Relaxed crystal structures

ScSi (I41/amd), relaxed in r2SCAN:
{"group": "I4_1/amd", "origin": 2, "cell": {"a": 3.809, "c": 19.872}, "sites": [["Sc", "8e", 0, 0.25, 0.1795], ["Si", "8e", 0, 0.25, 0.0393]]}

CeSi (Cmcm), relaxed in r2SCAN:
{"group": "Cmcm", "cell": {"a": 4.389, "b": 11.218, "c": 3.979}, "sites": [["Ce", "4c", 0, 0.1424, 0.25], ["Si", "4c", 0, 0.4344, 0.25]]}

CeC (Fm-3m), relaxed in r2SCAN:
{"group": "Fm-3m", "cell": {"a": 5.195}, "sites": [["Ce", "4a", 0, 0, 0], ["C", "4b", 0.5, 0.5, 0.5]]}

ScSn (Cmcm), relaxed in r2SCAN:
{"group": "Cmcm", "cell": {"a": 4.251, "b": 10.821, "c": 4.129}, "sites": [["Sc", "4c", 0, 0.1292, 0.25], ["Sn", "4c", 0, 0.4004, 0.25]]}
